Relaxed structures: Pm-3m MgAg(100) on P42/nmc ZrO2(001)

5 cells of MgAg(100) on 4 of ZrO2(001), with [02-1] along [100]; the film is strained by −2.1% and −2.1% in the plane and +3.4% along its normal. The learned potential PET-MAD placed the film on the substrate, for up to three pairs of terminations. DFT then relaxed up to 6 Å on each side of the interface, with the rest of the substrate held and the rest of the film rigid, and the same atoms of each slab alone.

The strained slab of Pm-3m MgAg(100) alone (20 Ag and 20 Mg atoms), relaxed in r2SCAN+rVV10:
40
Lattice="7.1917 0 0 0 7.1917 0 0 0 25.6" pbc="T T F"
Mg 2.964 0.727 7.052
Mg 5.84 2.165 7.052
Mg 1.525 3.603 7.052
Mg 4.402 5.042 7.052
Mg 0.086 6.479 7.052
Ag 5.121 0.007 8.609
Ag 0.807 1.445 8.609
Ag 3.683 2.884 8.609
Ag 6.56 4.322 8.609
Ag 2.244 5.761 8.609
Mg 2.964 0.726 10.288
Mg 5.841 2.164 10.288
Mg 1.526 3.603 10.288
Mg 4.402 5.041 10.288
Mg 0.087 6.479 10.288
Ag 5.121 0.007 11.941
Ag 0.806 1.445 11.941
Ag 3.683 2.884 11.941
Ag 6.56 4.322 11.941
Ag 2.245 5.76 11.941
Mg 2.964 0.726 13.64
Mg 5.841 2.164 13.64
Mg 1.526 3.603 13.64
Mg 4.402 5.041 13.64
Mg 0.087 6.479 13.64
Ag 5.12 0.008 15.314
Ag 0.804 1.446 15.314
Ag 3.681 2.884 15.314
Ag 6.558 4.323 15.314
Ag 2.243 5.761 15.314
Mg 2.961 0.726 17.027
Mg 5.838 2.164 17.027
Mg 1.522 3.602 17.027
Mg 4.399 5.041 17.027
Mg 0.084 6.479 17.027
Ag 5.117 0.008 18.653
Ag 0.802 1.446 18.653
Ag 3.679 2.885 18.653
Ag 6.555 4.323 18.653
Ag 2.24 5.761 18.653

The interface (20 Ag, 20 Mg, 56 O and 28 Zr atoms), relaxed in r2SCAN+rVV10:
124
Lattice="7.1917 0 0 0 7.1917 0 0 0 44.8" pbc="T T F"
O 1.779 0.008 6.632
O 5.375 0.008 6.632
O 1.779 3.603 6.632
O 5.375 3.603 6.632
Zr 1.781 1.804 7.58
Zr 5.377 1.804 7.58
Zr 1.781 5.4 7.58
Zr 5.377 5.4 7.58
O 3.58 1.808 8.517
O 7.176 1.808 8.517
O 3.58 5.404 8.517
O 7.176 5.404 8.517
O 1.781 0.009 9.249
O 5.377 0.009 9.249
O 1.781 3.605 9.249
O 5.377 3.605 9.249
Zr 3.577 0.001 10.22
Zr 7.173 0.001 10.22
Zr 3.577 3.597 10.22
Zr 7.173 3.597 10.22
O 3.589 1.799 11.225
O 7.185 1.799 11.225
O 3.589 5.395 11.225
O 7.185 5.395 11.225
O 1.796 0 11.829
O 5.392 0 11.829
O 1.796 3.596 11.829
O 5.392 3.596 11.829
Zr 1.798 1.798 12.839
Zr 5.394 1.798 12.839
Zr 1.798 5.394 12.839
Zr 5.394 5.394 12.839
O 0 1.798 13.88
O 3.596 1.798 13.88
O 0 5.394 13.88
O 3.596 5.394 13.88
O 1.798 0 14.399
O 5.394 0 14.399
O 1.798 3.596 14.399
O 5.394 3.596 14.399
Zr 0 0 15.44
Zr 3.596 0 15.44
Zr 0 3.596 15.44
Zr 3.596 3.596 15.44
O 0 1.798 16.481
O 3.596 1.798 16.481
O 0 5.394 16.481
O 3.596 5.394 16.481
O 1.798 0 16.999
O 5.394 0 16.999
O 1.798 3.596 16.999
O 5.394 3.596 16.999
Zr 1.798 1.798 18.04
Zr 5.394 1.798 18.04
Zr 1.798 5.394 18.04
Zr 5.394 5.394 18.04
O 3.591 1.809 19.048
O 7.187 1.796 19.059
O 0.002 5.401 19.053
O 3.597 5.388 19.059
O 1.781 0.005 19.643
O 5.371 0.004 19.643
O 5.385 3.599 19.647
O 1.777 3.597 19.66
Zr 7.189 0.004 20.649
Zr 3.601 3.609 20.641
Zr 3.589 0 20.654
Zr 0 3.6 20.665
O 3.474 1.812 21.6
O 7.064 1.801 21.63
O 3.319 5.391 21.615
O 6.936 5.398 21.607
O 1.563 0.011 22.378
O 5.15 0.002 22.357
O 1.534 3.599 22.447
O 5.159 3.607 22.384
Zr 4.914 1.8 23.298
Zr 1.836 5.415 23.329
Zr 5.433 5.406 23.293
Zr 1.306 1.787 23.361
O 3.155 1.72 24.227
O 3.623 5.47 24.232
O 7.19 5.492 24.23
O 6.705 1.726 24.255
Ag 0.192 6.573 26.34
Ag 2.853 0.698 26.35
Ag 5.861 2.338 26.411
Ag 4.399 4.947 26.408
Ag 1.528 3.627 26.476
Mg 5.123 0.041 27.991
Mg 0.802 1.443 28.084
Mg 3.715 2.872 28.079
Mg 6.531 4.406 28.084
Mg 2.252 5.824 28.079
Ag 2.986 0.762 29.747
Ag 5.857 2.182 29.741
Ag 1.526 3.636 29.719
Ag 4.385 5.092 29.742
Ag 0.069 6.51 29.751
Mg 5.122 0.04 31.385
Mg 0.807 1.479 31.385
Mg 3.683 2.917 31.385
Mg 6.56 4.356 31.385
Mg 2.245 5.794 31.385
Ag 2.964 0.76 33.084
Ag 5.841 2.198 33.084
Ag 1.526 3.636 33.084
Ag 4.403 5.075 33.084
Ag 0.088 6.513 33.084
Mg 5.121 0.04 34.746
Mg 0.806 1.478 34.746
Mg 3.683 2.916 34.746
Mg 6.56 4.355 34.746
Mg 2.245 5.793 34.746
Ag 2.963 0.761 36.46
Ag 5.84 2.199 36.46
Ag 1.525 3.638 36.46
Ag 4.402 5.076 36.46
Ag 0.087 6.514 36.46
Mg 5.119 0.041 38.065
Mg 0.804 1.479 38.065
Mg 3.681 2.917 38.065
Mg 6.558 4.356 38.065
Mg 2.243 5.794 38.065

The strained slab of Pm-3m MgAg(100) alone (20 Ag and 20 Mg atoms), relaxed in r2SCAN+rVV10:
40
Lattice="7.1917 0 0 0 7.1917 0 0 0 25.6" pbc="T T F"
Ag 2.948 0.757 7.016
Ag 5.824 2.195 7.016
Ag 1.509 3.633 7.016
Ag 4.386 5.072 7.016
Ag 0.071 6.51 7.016
Mg 5.106 0.037 8.639
Mg 0.791 1.475 8.639
Mg 3.667 2.914 8.639
Mg 6.544 4.352 8.639
Mg 2.229 5.79 8.639
Ag 2.949 0.756 10.327
Ag 5.825 2.195 10.327
Ag 1.51 3.633 10.327
Ag 4.387 5.071 10.327
Ag 0.072 6.51 10.327
Mg 5.107 0.037 11.967
Mg 0.792 1.475 11.967
Mg 3.668 2.913 11.967
Mg 6.545 4.352 11.967
Mg 2.23 5.79 11.967
Ag 2.949 0.756 13.666
Ag 5.826 2.194 13.666
Ag 1.511 3.633 13.666
Ag 4.388 5.071 13.666
Ag 0.072 6.509 13.666
Mg 5.106 0.036 15.327
Mg 0.791 1.474 15.327
Mg 3.668 2.913 15.327
Mg 6.544 4.351 15.327
Mg 2.229 5.789 15.327
Ag 2.948 0.757 17.041
Ag 5.825 2.196 17.041
Ag 1.51 3.634 17.041
Ag 4.386 5.072 17.041
Ag 0.071 6.511 17.041
Mg 5.104 0.037 18.646
Mg 0.789 1.475 18.646
Mg 3.666 2.914 18.646
Mg 6.542 4.352 18.646
Mg 2.228 5.79 18.646
